Relaxed point defects in Zn2S5Se2Bi2Sb4Te4 (P-3m1)

Each is one defect in a periodic cell, named by the atoms that it adds and removes. Nearby atoms may have rearranged, and its site needn't be the most stable one. Unless it was free, the lattice is the bulk crystal's, which may come from another functional.

One Zn vacancy (Bi14S35Sb28Se14Te28Zn13), relaxed in r2SCAN+rVV10:
132
Lattice="-10.2065 -3.5356 0 8.1652 -7.0713 0 0 0 35.9431" pbc="T T T"
Zn 1.903 -8.247 0.884
Zn -8.117 -4.608 0.896
Zn 3.955 -4.773 1.15
Zn -4.113 -4.675 1.15
S -0.203 -9.32 1.231
S 1.851 -5.85 1.372
S -4.198 -2.326 1.417
S -0.047 -2.23 1.368
S 5.924 -5.971 1.533
S -6.163 -5.893 1.465
S -2.06 -5.703 1.541
Zn -0.093 -4.541 1.735
Zn -2.177 -1.185 1.751
Se -2.083 -8.227 4.318
Se 1.978 -8.239 4.352
Se -8.188 -4.656 4.358
Se -4.119 -4.686 4.395
Se -0.023 -4.659 4.425
Se 4.026 -4.678 4.381
Se -2.091 -1.178 4.422
Bi -2.045 -10.541 5.933
Bi -4.102 -7.062 5.935
Bi -0.059 -7.094 5.933
Bi 3.994 -7.023 5.957
Bi -6.159 -3.504 5.953
Bi -2.108 -3.525 6.004
Bi 2.033 -3.474 5.973
S -0.062 -9.386 7.75
S -6.154 -5.868 7.79
S -2.088 -5.877 7.784
S 2.012 -5.856 7.758
S 6.066 -5.877 7.776
S -4.111 -2.324 7.783
S -0.038 -2.321 7.807
Sb -2.087 -8.223 9.492
Sb 2.007 -8.216 9.51
Sb -8.21 -4.697 9.494
Sb -4.122 -4.69 9.494
Sb -0.045 -4.674 9.481
Sb 4.049 -4.689 9.465
Sb -2.074 -1.148 9.472
Te -4.126 -7.047 11.267
Te -0.042 -7.043 11.263
Te 4.042 -7.042 11.262
Te 8.124 -7.044 11.268
Te -6.16 -3.505 11.27
Te -2.075 -3.509 11.262
Te 2.003 -3.507 11.257
Te -0.006 -9.423 14.484
Te -6.13 -5.887 14.484
Te -2.047 -5.887 14.484
Te 2.034 -5.886 14.484
Te 6.117 -5.887 14.484
Te -4.088 -2.351 14.484
Te -0.006 -2.351 14.485
Sb -2.046 -8.244 16.259
Sb 2.035 -8.245 16.259
Sb -8.171 -4.708 16.26
Sb -4.088 -4.709 16.259
Sb -0.006 -4.709 16.259
Sb 4.077 -4.709 16.259
Sb -2.047 -1.173 16.259
S -4.086 -7.067 17.951
S -0.004 -7.068 17.951
S 4.077 -7.067 17.952
S 8.162 -7.067 17.952
S -6.127 -3.53 17.951
S -2.046 -3.531 17.953
S 2.037 -3.531 17.952
Sb -0.003 -9.425 19.654
Sb -6.126 -5.889 19.653
Sb -2.044 -5.889 19.654
Sb 2.038 -5.889 19.654
Sb 6.121 -5.89 19.653
Sb -4.085 -2.353 19.655
Sb -0.003 -2.354 19.655
Te -2.044 -8.248 21.426
Te 2.038 -8.246 21.427
Te -8.166 -4.711 21.426
Te -4.085 -4.712 21.426
Te -0.002 -4.711 21.427
Te 4.08 -4.711 21.425
Te -2.043 -1.175 21.427
Te -4.051 -7.095 24.645
Te 0.029 -7.094 24.646
Te 4.117 -7.089 24.643
Te -2.01 -3.554 24.639
Te 2.075 -3.559 24.643
Te -10.166 -3.56 24.652
Te -6.088 -3.553 24.651
Sb 0.029 -9.445 26.447
Sb -6.101 -5.914 26.428
Sb -1.998 -5.926 26.414
Sb 2.089 -5.92 26.434
Sb 6.153 -5.902 26.428
Sb -4.056 -2.387 26.418
Sb 0.038 -2.369 26.411
S -1.989 -8.261 28.099
S 2.082 -8.264 28.133
S 4.114 -4.758 28.094
S -8.135 -4.733 28.101
S -4.071 -4.709 28.134
S 0.032 -4.766 28.152
S -1.985 -1.204 28.157
Bi 2.085 -3.545 29.947
Bi -4.03 -7.108 29.959
Bi 4.109 -7.095 29.971
Bi 0.034 -7.041 29.966
Bi -6.05 -3.579 29.951
Bi -2.009 -3.564 29.962
Bi -0.01 -0.046 29.951
Se 0.029 -9.452 31.544
Se -6.065 -5.928 31.526
Se -2.024 -5.936 31.55
Se 2.085 -5.893 31.528
Se 6.167 -5.904 31.547
Se -4.054 -2.392 31.527
Se 0.046 -2.375 31.507
Zn 0.365 -9.641 34.094
S 0.017 -4.649 34.194
S -1.996 -1.264 34.217
S 2.22 -8.235 34.459
S -8.022 -4.889 34.466
S 4.103 -4.819 34.557
S -4.006 -4.745 34.558
Zn 1.926 -5.782 34.894
Zn -3.93 -2.366 34.913
Zn -0.057 -2.401 34.911
Zn -5.998 -6.019 34.951
Zn 5.805 -6.344 35.242
Zn -1.837 -5.441 35.241
S -1.251 -8.741 35.438
